Relaxed structures from a DFT study of As on N's site in free-standing monolayer h-BN

They can include metastable forms and reference structures, such as a clean host or a free molecule. Learned potentials proposed many of the starting structures, and made any amorphous part.

A slab (AsB81N80, charge -1, net moment 1 μB), relaxed in HSE06:
162
Lattice="22.4557 0 0 -11.2278 19.4472 0 0 0 16" pbc="T T F"
B 9.979 -0.001 6.906
B 12.477 -0.001 6.902
B 14.975 -0.001 6.948
N 9.98 1.44 6.917
N 12.476 1.44 6.913
B 8.728 2.159 6.941
B 11.228 2.159 6.915
B 13.728 2.159 6.935
N 8.731 3.6 6.942
N 11.228 3.601 6.919
N 13.725 3.6 6.938
B 9.978 4.319 6.926
B 12.478 4.32 6.925
N 9.98 5.761 6.921
N 12.476 5.761 6.92
N 14.973 5.761 6.948
B 8.729 6.48 6.926
B 11.228 6.481 6.915
B 13.727 6.48 6.925
N 6.236 7.922 6.925
N 8.732 7.923 6.911
N 11.228 7.923 6.907
N 13.724 7.923 6.911
N 16.22 7.922 6.926
B -4.986 8.64 6.922
B -2.491 8.639 6.942
B 2.492 8.639 6.941
B 4.986 8.64 6.92
B 7.482 8.642 6.908
B 9.979 8.644 6.904
B 12.477 8.644 6.905
B 14.974 8.642 6.91
N -4.989 10.083 6.894
N -2.494 10.083 6.897
N 0 10.084 6.902
N 2.494 10.083 6.894
N 4.989 10.083 6.889
N 7.485 10.084 6.892
N 9.98 10.085 6.899
N 12.476 10.085 6.9
N 14.971 10.084 6.896
B -6.236 10.805 6.891
B -3.741 10.803 6.886
B -1.247 10.802 6.886
B 1.247 10.802 6.884
B 3.741 10.803 6.881
B 6.236 10.805 6.886
B 8.732 10.807 6.897
B 11.228 10.808 6.905
B 13.724 10.807 6.9
N -6.237 12.246 6.888
N -3.742 12.245 6.872
N -1.247 12.245 6.863
N 1.248 12.245 6.86
N 3.742 12.245 6.864
N 6.238 12.246 6.881
N 8.733 12.247 6.905
N 11.228 12.248 6.921
N 13.723 12.247 6.909
B -7.486 12.97 6.91
B -4.99 12.967 6.883
B -2.495 12.965 6.866
B 0 12.964 6.858
B 2.495 12.965 6.86
B 4.99 12.967 6.875
B 7.486 12.97 6.903
B 9.981 12.973 6.933
B 12.475 12.973 6.936
N -7.485 14.408 6.938
N -4.99 14.406 6.894
N -2.495 14.405 6.866
N 0 14.405 6.854
N 2.495 14.405 6.859
N 4.99 14.406 6.885
N 7.485 14.408 6.931
B -6.239 15.131 6.936
B -3.743 15.127 6.889
B -1.248 15.126 6.864
B 1.248 15.126 6.86
B 3.744 15.127 6.879
B 6.239 15.131 6.927
N -3.742 16.566 6.909
N -1.247 16.566 6.873
N 1.248 16.566 6.869
N 3.742 16.566 6.899
B -2.496 17.287 6.898
B 0 17.286 6.876
B 2.497 17.287 6.89
N -2.495 18.726 6.914
N 0 18.727 6.889
N 2.496 18.726 6.906
B 7.481 -0.001 6.956
N 7.483 1.439 6.967
N 14.973 1.439 6.959
B 6.229 2.157 7.023
B 16.227 2.157 7.016
N 6.235 3.599 7.016
N 16.221 3.599 7.01
B 7.478 4.318 6.968
B 14.978 4.318 6.963
N 4.987 5.76 7.01
N 7.483 5.761 6.95
N 17.469 5.76 7.007
B -3.734 6.476 7.012
B 3.735 6.476 7.014
B 6.231 6.478 6.96
B 16.225 6.478 6.958
N -3.74 7.921 6.951
N -1.246 7.923 6.984
N 1.246 7.923 6.983
N 3.74 7.921 6.95
B 0 8.64 6.957
N 9.98 14.41 6.982
N 12.475 14.41 6.984
B -8.734 15.136 6.996
B 8.734 15.136 6.992
B 11.228 15.14 7.04
N -6.237 16.567 6.98
N 6.237 16.567 6.971
B -4.992 17.288 6.961
B 4.993 17.288 6.951
N -4.99 18.726 6.992
N 4.991 18.726 6.982
N 4.989 1.438 7.095
N 17.467 1.438 7.087
B 4.979 4.315 7.067
B 17.477 4.315 7.062
N -2.492 5.762 7.087
N 2.492 5.762 7.089
B -1.242 6.477 7.082
B 1.243 6.477 7.082
N -8.731 16.569 7.076
N 8.731 16.569 7.073
B -7.487 17.293 7.076
B 7.487 17.293 7.071
B -6.244 19.445 7.086
B 6.244 19.445 7.079
B 3.733 2.152 7.228
B 18.723 2.152 7.224
N 3.742 3.601 7.181
N 18.714 3.601 7.177
B -2.483 4.317 7.224
B 2.483 4.317 7.227
N 0 5.765 7.172
N 11.228 16.567 7.163
B -9.978 17.299 7.215
B 9.978 17.299 7.214
N -7.483 18.725 7.17
N 7.483 18.725 7.165
B 2.495 -0.001 7.374
B 19.96 -0.001 7.372
N 2.512 1.438 7.438
N 19.944 1.438 7.436
N -1.255 3.616 7.438
N 1.255 3.617 7.439
B 0 4.322 7.376
N -9.971 18.712 7.434
N 9.97 18.712 7.435
B 1.308 2.196 7.793
B 21.147 2.196 7.793
B 11.228 19.374 7.791
As -0.001 1.438 9.146

A slab (AsB81N80, charge -2), relaxed in r2SCAN+rVV10:
162
Lattice="22.4948 0 0 -11.2474 19.4811 0 0 0 16" pbc="T T F"
B 9.997 0 6.934
B 12.498 0 6.934
N 9.997 1.443 6.924
N 12.498 1.443 6.923
B 8.748 2.164 6.944
B 11.248 2.164 6.912
B 13.747 2.164 6.943
N 8.748 3.607 6.927
N 11.248 3.607 6.897
N 13.748 3.607 6.926
B 9.998 4.329 6.899
B 12.498 4.329 6.899
N 7.498 5.772 6.932
N 9.998 5.772 6.885
N 12.498 5.772 6.885
N 14.997 5.772 6.931
B 8.748 6.493 6.897
B 11.248 6.493 6.877
B 13.748 6.493 6.897
N 6.248 7.936 6.927
N 8.748 7.937 6.885
N 11.248 7.937 6.872
N 13.748 7.937 6.885
N 16.247 7.936 6.926
B -4.998 8.658 6.944
B 4.999 8.658 6.944
B 7.498 8.658 6.899
B 9.998 8.658 6.877
B 12.498 8.658 6.877
B 14.997 8.658 6.899
N -4.998 10.101 6.924
N 4.999 10.101 6.924
N 7.498 10.101 6.897
N 9.998 10.102 6.885
N 12.498 10.102 6.885
N 14.997 10.101 6.897
B -6.248 10.823 6.912
B -3.748 10.822 6.934
B 3.749 10.822 6.934
B 6.248 10.823 6.911
B 8.748 10.823 6.899
B 11.248 10.823 6.897
B 13.747 10.823 6.899
N -6.248 12.266 6.924
N -3.749 12.266 6.928
N -1.249 12.265 6.935
N 1.25 12.265 6.935
N 3.75 12.266 6.928
N 6.249 12.266 6.923
N 8.748 12.267 6.926
N 11.248 12.267 6.931
N 13.747 12.267 6.926
B -7.498 12.988 6.944
B -4.999 12.988 6.934
B -2.499 12.987 6.932
B 0 12.987 6.932
B 2.5 12.987 6.931
B 4.999 12.988 6.934
B 7.498 12.988 6.943
N -2.5 14.431 6.935
N 0 14.43 6.928
N 2.501 14.431 6.935
B -1.25 15.152 6.932
B 1.25 15.152 6.932
N -1.25 16.596 6.935
N 1.251 16.595 6.935
B 0 17.317 6.931
N 0 18.76 6.928
B 7.496 0 7.003
B 15 0 7.001
N 7.498 1.443 6.992
N 14.997 1.443 6.991
N 6.249 3.608 7.028
N 16.246 3.608 7.027
B 7.498 4.329 6.957
B 14.997 4.329 6.956
N 4.999 5.772 7.028
N 17.496 5.772 7.027
B 6.248 6.493 6.957
B 16.247 6.493 6.957
N -3.749 7.936 6.992
N 3.749 7.936 6.992
B -2.498 8.656 7.002
B 0 8.656 7.037
B 2.498 8.656 7.002
N -2.498 10.099 6.958
N 0 10.098 6.978
N 2.499 10.099 6.958
B -1.249 10.821 6.956
B 1.25 10.821 6.956
B 9.998 12.988 6.956
B 12.497 12.988 6.957
N -7.498 14.431 6.992
N -5 14.432 6.958
N 5.001 14.432 6.957
N 7.499 14.431 6.991
N 9.998 14.43 7.027
N 12.497 14.43 7.027
B -6.25 15.154 7.002
B -3.75 15.153 6.957
B 3.751 15.153 6.956
B 6.25 15.154 7.001
N -3.751 16.596 6.979
N 3.752 16.596 6.977
B -5.001 17.318 7.037
B -2.501 17.317 6.957
B 2.501 17.317 6.956
B 5.001 17.318 7.036
N -2.502 18.76 6.958
N 2.502 18.76 6.958
B 6.251 2.165 7.055
B 16.244 2.165 7.053
B 5.001 4.33 7.094
B 17.494 4.33 7.092
B -3.75 6.495 7.054
B 3.751 6.495 7.055
N -1.248 7.932 7.063
N 1.249 7.932 7.063
B -8.747 15.15 7.054
B 8.748 15.15 7.053
B 11.248 15.15 7.092
N -6.252 16.598 7.064
N 6.252 16.598 7.062
N -5.003 18.761 7.064
N 5.004 18.761 7.062
B 4.997 0.001 7.171
B 17.498 0.001 7.169
N 5.005 1.444 7.162
N 17.491 1.444 7.16
N 3.758 3.612 7.245
N 18.738 3.612 7.242
N -2.502 5.777 7.16
N 2.503 5.777 7.161
B -1.249 6.492 7.17
B 1.25 6.492 7.171
N -8.745 16.59 7.161
N 8.746 16.59 7.16
N 11.248 16.586 7.244
B -7.5 17.318 7.171
B 7.5 17.318 7.169
B 3.768 2.168 7.314
B 18.727 2.168 7.311
B 2.512 4.344 7.314
B 19.984 4.344 7.312
N 0 5.767 7.281
B 9.991 17.299 7.313
B 12.504 17.299 7.313
N -7.503 18.762 7.282
N 7.503 18.762 7.28
B 0 4.339 7.519
B -8.739 19.476 7.52
B 8.74 19.476 7.518
N 2.541 1.452 7.59
N 19.954 1.452 7.586
N -1.278 3.639 7.587
N 1.278 3.639 7.589
N -9.985 18.719 7.589
N 9.985 18.719 7.588
B 1.4 2.251 7.963
B 21.095 2.251 7.961
B 11.247 19.307 7.963
As -0.001 1.443 9.128

A slab (AsB81N80, charge -2), relaxed in HSE06:
162
Lattice="22.4557 0 0 -11.2278 19.4472 0 0 0 16" pbc="T T F"
B 9.979 0 6.925
B 12.477 0 6.926
N 9.98 1.44 6.919
N 12.476 1.44 6.92
B 8.733 2.16 6.941
B 11.228 2.16 6.91
B 13.723 2.16 6.943
N 8.732 3.601 6.927
N 11.228 3.601 6.9
N 13.724 3.601 6.929
B 9.98 4.321 6.903
B 12.476 4.321 6.903
N 7.485 5.762 6.932
N 9.98 5.762 6.89
N 12.476 5.762 6.891
N 14.971 5.762 6.933
B 8.733 6.482 6.9
B 11.228 6.482 6.883
B 13.723 6.482 6.901
N 6.237 7.922 6.922
N 8.733 7.923 6.887
N 11.228 7.923 6.876
N 13.723 7.923 6.888
N 16.219 7.922 6.923
B -4.99 8.643 6.935
B 4.99 8.643 6.935
B 7.485 8.643 6.897
B 9.98 8.643 6.88
B 12.476 8.643 6.88
B 14.971 8.643 6.898
N -4.989 10.083 6.911
N -2.494 10.081 6.94
N 2.494 10.081 6.941
N 4.99 10.083 6.912
N 7.485 10.084 6.892
N 9.98 10.084 6.885
N 12.476 10.084 6.885
N 14.971 10.084 6.892
B -6.237 10.804 6.902
B -3.742 10.803 6.918
B -1.247 10.802 6.936
B 1.247 10.802 6.936
B 3.742 10.803 6.918
B 6.238 10.804 6.902
B 8.733 10.804 6.896
B 11.228 10.804 6.896
B 13.723 10.804 6.896
N -6.238 12.245 6.911
N -3.743 12.244 6.908
N -1.247 12.243 6.911
N 1.248 12.243 6.912
N 3.743 12.244 6.909
N 6.238 12.245 6.912
N 8.733 12.245 6.92
N 11.228 12.245 6.927
N 13.723 12.245 6.92
B -7.485 12.965 6.934
B -4.99 12.966 6.918
B -2.495 12.965 6.909
B 0 12.964 6.908
B 2.495 12.965 6.91
B 4.991 12.966 6.919
B 7.485 12.965 6.935
N -4.992 14.407 6.942
N -2.496 14.406 6.913
N 0 14.405 6.903
N 2.496 14.406 6.914
N 4.992 14.407 6.943
B -3.744 15.127 6.938
B -1.248 15.126 6.909
B 1.248 15.126 6.91
B 3.744 15.127 6.939
N -1.248 16.567 6.915
N 1.249 16.567 6.916
B -2.496 17.287 6.94
B 0 17.286 6.914
B 2.497 17.287 6.942
N -2.497 18.727 6.947
N 0 18.727 6.916
N 2.498 18.727 6.948
B 7.483 0 6.994
B 14.973 0 6.996
N 7.485 1.44 6.987
N 14.971 1.44 6.989
N 6.238 3.601 7.025
N 16.218 3.601 7.027
B 7.485 4.321 6.957
B 14.971 4.321 6.959
N 4.991 5.762 7.023
N 17.465 5.762 7.024
B -3.744 6.484 7.048
B 3.744 6.484 7.047
B 6.238 6.482 6.955
B 16.218 6.482 6.956
N -3.742 7.923 6.982
N 3.743 7.923 6.981
B -2.494 8.64 6.989
B 0 8.641 7.021
B 2.494 8.64 6.988
N 0 10.081 6.958
B 9.981 12.965 6.952
B 12.476 12.965 6.952
N -7.485 14.406 6.981
N 7.486 14.406 6.983
N 9.98 14.405 7.021
N 12.476 14.405 7.021
B -8.732 15.123 7.046
B -6.239 15.128 6.989
B 6.239 15.128 6.991
B 8.732 15.123 7.047
N -3.745 16.567 6.962
N 3.745 16.567 6.964
B -4.992 17.287 7.025
B 4.992 17.287 7.027
B 6.241 2.161 7.051
B 16.215 2.161 7.053
B 4.993 4.323 7.089
B 17.463 4.323 7.091
N -1.246 7.918 7.05
N 1.247 7.918 7.05
B 11.228 15.123 7.086
N -6.241 16.569 7.052
N 6.241 16.569 7.055
N -4.994 18.728 7.055
N 4.995 18.728 7.057
B 4.989 0 7.165
B 17.467 0 7.167
N 4.997 1.441 7.157
N 17.459 1.441 7.159
N 3.751 3.606 7.238
N 18.705 3.606 7.24
N -2.498 5.767 7.155
N 2.499 5.767 7.154
B -1.247 6.48 7.162
B 1.247 6.48 7.161
N -8.73 16.561 7.154
N 8.73 16.561 7.156
N 11.228 16.557 7.238
B -7.486 17.288 7.163
B 7.487 17.288 7.165
B 3.763 2.164 7.309
B 18.693 2.164 7.311
B 2.508 4.337 7.307
B 19.948 4.337 7.309
N 0 5.756 7.274
B 9.973 17.268 7.308
B 12.483 17.268 7.308
N -7.49 18.73 7.276
N 7.49 18.73 7.278
B 0 4.331 7.513
B -8.724 19.442 7.514
B 8.725 19.442 7.516
N 2.538 1.45 7.584
N 19.918 1.45 7.586
N -1.277 3.633 7.585
N 1.277 3.633 7.583
N -9.967 18.685 7.584
N 9.967 18.685 7.585
B 1.4 2.248 7.957
B 21.057 2.249 7.958
B 11.228 19.272 7.958
As 0.001 1.441 9.124

A slab (AsB81N80, charge +1, net moment 1 μB), relaxed in HSE06:
162
Lattice="22.4557 0 0 -11.2278 19.4472 0 0 0 16" pbc="T T F"
B 9.979 0.001 6.938
B 12.471 0 6.917
N 9.981 1.441 6.919
N 12.474 1.441 6.909
B 8.738 2.164 6.94
B 11.228 2.163 6.905
B 13.717 2.163 6.932
N 8.738 3.604 6.921
N 11.231 3.603 6.901
N 13.725 3.602 6.935
B 7.495 4.327 6.947
B 9.985 4.325 6.905
B 12.476 4.324 6.915
N 7.491 5.765 6.928
N 9.985 5.764 6.904
N 12.479 5.764 6.921
B 6.247 6.488 6.949
B 8.739 6.486 6.911
B 11.231 6.485 6.913
N 6.242 7.926 6.929
N 8.737 7.926 6.911
N 11.232 7.925 6.922
B 4.996 8.646 6.949
B 7.491 8.645 6.917
B 9.984 8.645 6.919
B 12.478 8.645 6.945
N 4.991 10.084 6.936
N 7.488 10.085 6.92
N 9.983 10.086 6.934
B 6.239 10.803 6.927
B 8.735 10.803 6.935
N 3.741 12.242 6.943
N 6.237 12.243 6.936
B 4.988 12.96 6.941
N 2.492 14.403 6.945
B 1.243 15.123 6.95
B 3.738 15.121 6.948
N 1.244 16.565 6.936
B -0.004 17.286 6.942
B 2.489 17.284 6.937
N -0.003 18.727 6.924
N 2.492 18.726 6.93
B 7.487 0.003 7.024
B 14.961 -0.001 6.966
N 7.49 1.443 6.993
N 14.966 1.44 6.967
B 6.253 2.168 7.046
B 16.202 2.162 7.038
N 6.247 3.606 7.009
N 16.218 3.601 7.043
B 14.967 4.324 6.984
N 4.999 5.767 7.008
N 14.973 5.762 6.986
B 3.756 6.492 7.042
B 13.723 6.485 6.952
B 16.216 6.484 7.034
N 3.747 7.925 6.994
N 13.726 7.924 6.959
N 16.22 7.922 7.022
B -4.99 8.643 7.049
B 2.499 8.643 7.023
B 14.971 8.644 6.989
N -4.99 10.082 7.034
N 0 10.077 7.044
N 2.495 10.08 6.987
N 12.478 10.086 6.962
N 14.972 10.085 6.996
B -6.238 10.804 7.02
B -3.743 10.803 7.042
B -1.248 10.801 7.041
B 1.247 10.801 7.003
B 3.743 10.802 6.952
B 11.23 10.803 6.962
B 13.724 10.804 6.992
N -6.239 12.246 7.035
N -3.745 12.243 7.034
N -1.25 12.241 7.016
N 1.245 12.241 6.979
N 8.734 12.245 6.961
N 11.229 12.247 7
N 13.723 12.247 7.026
B -4.992 12.965 7.043
B -2.497 12.964 7.023
B -0.002 12.962 6.989
B 2.492 12.961 6.954
B 7.484 12.959 6.961
B 9.981 12.96 7.006
B 12.476 12.962 7.046
N -2.499 14.405 7.016
N -0.004 14.403 6.972
N 4.988 14.402 6.952
N 7.483 14.401 6.997
B -3.745 15.126 7.042
B -1.251 15.125 6.986
B 6.232 15.117 6.989
N -3.748 16.569 7.047
N -1.252 16.566 6.971
N 3.739 16.564 6.952
N 6.233 16.562 7.026
B -2.497 17.287 6.999
B 4.981 17.281 6.995
N -2.498 18.728 6.981
N 4.984 18.724 7.012
N 17.452 1.437 7.121
B 5.01 4.333 7.068
B 17.456 4.325 7.129
N 2.507 5.771 7.149
N 17.467 5.76 7.104
B 18.71 6.483 7.148
N -3.741 7.918 7.097
N -1.245 7.913 7.142
N 1.25 7.917 7.096
B -2.494 8.64 7.1
B 0.002 8.641 7.096
N -2.495 10.078 7.06
B -7.486 12.965 7.053
N -7.489 14.41 7.106
N -4.995 14.409 7.063
N 9.98 14.405 7.07
N 12.474 14.408 7.121
B -6.24 15.128 7.109
B 8.726 15.11 7.065
N 8.723 16.555 7.143
B -4.99 17.29 7.105
B 7.471 17.272 7.117
N -4.994 18.732 7.106
B 6.218 19.442 7.105
B 4.999 0.008 7.199
N 5.004 1.447 7.16
N 3.764 3.613 7.218
B -1.244 6.481 7.235
B 1.258 6.485 7.184
B 11.226 15.115 7.152
B 13.722 15.123 7.164
N -6.245 16.574 7.155
N 7.472 18.719 7.188
B 3.786 2.179 7.298
B 18.67 2.162 7.256
N 18.71 3.598 7.258
B 2.532 4.349 7.29
N -2.493 5.756 7.253
N 0.008 5.75 7.303
N -8.737 16.571 7.273
N 11.224 16.565 7.282
B 9.961 17.248 7.275
B -7.484 17.29 7.253
N -7.49 18.739 7.322
N 19.919 1.426 7.427
B 19.944 4.332 7.35
B 12.477 17.267 7.372
N 9.947 18.699 7.437
B 8.692 19.423 7.364
B 2.522 0.018 7.516
N -1.244 3.597 7.546
B 0.028 4.335 7.5
N 2.552 1.464 7.582
N 1.296 3.638 7.573
N -9.982 18.733 7.564
B 21.043 2.202 7.741
B 11.18 19.285 7.753
B 1.43 2.268 7.932
As 0.002 1.448 9.099

A slab (AsB81N80), relaxed in HSE06:
162
Lattice="22.4557 0 0 -11.2278 19.4472 0 0 0 16" pbc="T T F"
B 9.979 0 6.939
B 12.477 0 6.939
N 9.98 1.44 6.924
N 12.476 1.44 6.925
B 8.732 2.16 6.944
B 11.228 2.16 6.91
B 13.723 2.16 6.945
N 8.732 3.601 6.922
N 11.228 3.601 6.891
N 13.724 3.601 6.924
B 9.98 4.321 6.893
B 12.476 4.321 6.893
N 7.484 5.762 6.925
N 9.98 5.762 6.876
N 12.476 5.762 6.876
N 14.971 5.762 6.926
B 8.732 6.482 6.888
B 11.228 6.482 6.867
B 13.724 6.482 6.889
N 6.237 7.922 6.921
N 8.732 7.923 6.875
N 11.228 7.923 6.86
N 13.724 7.923 6.875
N 16.219 7.922 6.922
B -4.989 8.643 6.944
B 4.989 8.643 6.943
B 7.484 8.643 6.892
B 9.98 8.643 6.866
B 12.476 8.643 6.866
B 14.971 8.643 6.892
N -4.989 10.083 6.923
N 4.99 10.083 6.923
N 7.485 10.084 6.89
N 9.98 10.084 6.874
N 12.476 10.084 6.874
N 14.971 10.084 6.89
B -6.237 10.804 6.909
B -3.742 10.803 6.938
B 3.742 10.803 6.939
B 6.237 10.804 6.909
B 8.732 10.805 6.891
B 11.228 10.805 6.887
B 13.723 10.805 6.891
N -6.238 12.245 6.923
N -3.743 12.244 6.932
N -1.247 12.243 6.943
N 1.248 12.243 6.944
N 3.743 12.244 6.933
N 6.238 12.245 6.924
N 8.733 12.246 6.922
N 11.228 12.245 6.924
N 13.723 12.246 6.921
B -7.485 12.965 6.943
B -4.99 12.966 6.938
B -2.495 12.965 6.939
B 0 12.964 6.941
B 2.495 12.965 6.94
B 4.99 12.966 6.939
B 7.485 12.965 6.944
N -2.496 14.406 6.943
N 0 14.405 6.937
N 2.496 14.406 6.944
B -1.248 15.126 6.941
B 1.248 15.126 6.942
N -1.248 16.566 6.944
N 1.248 16.566 6.944
B 0 17.286 6.94
N 0 18.727 6.933
B 7.482 0 7.009
B 14.973 0 7.011
N 7.485 1.44 6.995
N 14.971 1.44 6.997
N 6.238 3.601 7.029
N 16.218 3.601 7.031
B 7.484 4.321 6.954
B 14.971 4.321 6.956
N 4.99 5.762 7.029
N 17.465 5.762 7.03
B 6.237 6.482 6.954
B 16.219 6.482 6.955
N -3.742 7.923 6.996
N 3.742 7.923 6.995
B -2.494 8.641 7.01
B 0 8.641 7.047
B 2.494 8.641 7.009
N -2.494 10.081 6.965
N 0 10.081 6.988
N 2.494 10.081 6.965
B -1.247 10.802 6.965
B 1.247 10.802 6.965
B 9.98 12.966 6.954
B 12.475 12.966 6.953
N -7.485 14.406 6.995
N -4.992 14.407 6.964
N 4.992 14.407 6.966
N 7.485 14.406 6.996
N 9.98 14.405 7.029
N 12.475 14.405 7.029
B -6.239 15.128 7.009
B -3.744 15.127 6.965
B 3.744 15.127 6.966
B 6.239 15.128 7.011
N -3.745 16.567 6.987
N 3.745 16.567 6.989
B -4.992 17.288 7.046
B -2.497 17.287 6.965
B 2.497 17.287 6.966
B 4.992 17.288 7.048
N -2.497 18.727 6.965
N 2.498 18.727 6.966
B 6.24 2.161 7.059
B 16.216 2.161 7.061
B 4.992 4.323 7.097
B 17.463 4.323 7.099
B -3.744 6.484 7.06
B 3.744 6.484 7.059
N -1.246 7.919 7.074
N 1.246 7.918 7.073
B -8.732 15.124 7.059
B 8.732 15.124 7.06
B 11.228 15.123 7.097
N -6.241 16.569 7.073
N 6.241 16.569 7.075
N -4.994 18.728 7.073
N 4.995 18.728 7.075
B 4.988 0 7.182
B 17.468 0 7.184
N 4.996 1.441 7.17
N 17.459 1.441 7.172
N -2.499 5.767 7.171
N 2.499 5.767 7.17
B -1.247 6.48 7.182
B 1.247 6.48 7.182
N -8.73 16.56 7.17
N 8.73 16.56 7.172
B -7.487 17.288 7.182
B 7.487 17.288 7.183
B 3.762 2.164 7.323
B 18.693 2.164 7.325
N 3.751 3.606 7.251
N 18.705 3.606 7.253
B 2.508 4.337 7.323
B 19.948 4.337 7.325
N 0 5.757 7.294
N 11.228 16.556 7.252
B 9.973 17.268 7.324
B 12.482 17.268 7.324
N -7.49 18.729 7.294
N 7.49 18.73 7.296
B 0 4.331 7.531
B -8.724 19.443 7.531
B 8.725 19.442 7.532
N 2.538 1.45 7.6
N 19.918 1.45 7.601
N -1.277 3.633 7.601
N 1.277 3.633 7.6
N -9.967 18.685 7.6
N 9.967 18.685 7.601
B 1.399 2.248 7.974
B 21.057 2.248 7.975
B 11.228 19.272 7.975
As 0.001 1.441 9.14

A slab (AsB81N80, charge -1, net moment 1 μB), relaxed in HSE06:
162
Lattice="22.4557 0 0 -11.2278 19.4472 0 0 0 16" pbc="T T F"
N 11.228 3.6 6.845
N 9.979 5.761 6.841
N 12.477 5.761 6.841
B 11.228 6.481 6.834
N 8.731 7.922 6.841
N 11.228 7.923 6.828
N 13.725 7.922 6.842
B 9.979 8.644 6.834
B 12.477 8.644 6.834
N 7.484 10.084 6.845
N 9.98 10.085 6.841
N 12.476 10.085 6.842
N 14.971 10.084 6.846
N -3.742 12.245 6.843
N -1.247 12.244 6.838
N 1.247 12.244 6.837
N 3.742 12.245 6.842
B -2.495 12.965 6.838
B 0 12.964 6.832
B 2.495 12.965 6.837
N -2.495 14.405 6.838
N 0 14.405 6.824
N 2.495 14.405 6.837
B -1.248 15.126 6.832
B 1.248 15.126 6.832
N -1.248 16.566 6.837
N 1.248 16.566 6.837
B 0 17.286 6.837
N 0 18.727 6.842
B 7.48 -0.001 6.928
B 9.978 -0.001 6.857
B 12.478 -0.001 6.857
B 14.976 -0.001 6.928
N 7.482 1.439 6.931
N 9.979 1.44 6.857
N 12.477 1.44 6.857
N 14.974 1.439 6.931
B 8.727 2.158 6.887
B 11.228 2.159 6.851
B 13.728 2.158 6.887
N 8.73 3.6 6.878
N 13.726 3.6 6.879
B 7.477 4.317 6.916
B 9.978 4.319 6.852
B 12.478 4.319 6.852
B 14.979 4.317 6.916
N 7.482 5.76 6.891
N 14.974 5.76 6.892
B 6.23 6.477 6.916
B 8.729 6.48 6.855
B 13.727 6.48 6.856
B 16.226 6.477 6.916
N -3.74 7.921 6.932
N 3.74 7.921 6.931
N 6.235 7.921 6.878
N 16.221 7.921 6.879
B -4.985 8.64 6.888
B -2.491 8.639 6.928
B 2.491 8.639 6.928
B 4.985 8.64 6.887
B 7.482 8.642 6.852
B 14.974 8.642 6.853
N -4.989 10.083 6.858
N -2.494 10.083 6.876
N 0 10.084 6.887
N 2.494 10.083 6.875
N 4.989 10.083 6.857
B -6.236 10.805 6.852
B -3.741 10.803 6.857
B -1.247 10.802 6.866
B 1.247 10.802 6.866
B 3.741 10.803 6.857
B 6.236 10.805 6.851
B 8.732 10.808 6.852
B 11.228 10.809 6.855
B 13.724 10.808 6.853
N -6.238 12.246 6.858
N 6.238 12.246 6.857
N 8.733 12.248 6.878
N 11.228 12.248 6.892
N 13.723 12.248 6.879
B -7.486 12.971 6.887
B -4.99 12.967 6.857
B 4.99 12.967 6.856
B 7.486 12.971 6.887
B 9.981 12.974 6.916
B 12.475 12.974 6.916
N -7.486 14.409 6.931
N -4.99 14.407 6.876
N 4.99 14.407 6.875
N 7.486 14.409 6.931
B -6.239 15.131 6.928
B -3.744 15.127 6.866
B 3.744 15.127 6.865
B 6.24 15.131 6.927
N -3.743 16.566 6.887
N 3.743 16.566 6.886
B -2.497 17.287 6.866
B 2.497 17.287 6.865
N -2.496 18.726 6.875
N 2.496 18.726 6.875
B 6.228 2.156 7.001
B 16.228 2.156 7.001
N 6.234 3.599 6.985
N 16.222 3.599 6.985
B 4.978 4.314 7.05
N 4.986 5.76 6.985
N 17.47 5.76 6.986
B -3.734 6.476 7.002
B 3.734 6.476 7.001
N -1.246 7.923 6.982
N 1.246 7.923 6.982
B 0 8.64 6.951
N 9.981 14.41 6.985
N 12.475 14.41 6.985
B -8.734 15.136 7.001
B 8.734 15.136 7.001
N -6.237 16.567 6.982
N 6.237 16.568 6.981
B -4.993 17.288 6.951
B 4.993 17.288 6.951
N -4.991 18.726 6.981
N 4.991 18.726 6.981
N 4.989 1.438 7.095
N 17.467 1.438 7.095
B 17.478 4.314 7.05
N -2.492 5.762 7.095
N 2.492 5.762 7.095
B -1.242 6.478 7.091
B 1.242 6.478 7.09
B 11.228 15.14 7.05
N -8.731 16.569 7.095
N 8.731 16.569 7.095
B -7.487 17.293 7.091
B 7.487 17.293 7.09
B -6.244 19.445 7.09
B 6.245 19.445 7.09
B 3.733 2.152 7.239
B 18.723 2.152 7.24
N 3.742 3.601 7.186
N 18.714 3.601 7.186
B -2.483 4.318 7.24
B 2.483 4.318 7.24
N 0 5.766 7.189
N 11.228 16.567 7.186
B -9.978 17.299 7.24
B 9.978 17.299 7.24
N -7.482 18.725 7.189
N 7.482 18.725 7.189
B 2.496 -0.001 7.4
B 19.96 -0.001 7.4
B 0 4.323 7.4
N 2.513 1.439 7.464
N 19.942 1.439 7.464
N -1.255 3.618 7.465
N 1.255 3.618 7.464
N -9.97 18.712 7.465
N 9.97 18.712 7.465
B 1.31 2.197 7.822
B 21.146 2.197 7.822
B 11.228 19.375 7.822
As 0 1.441 9.176
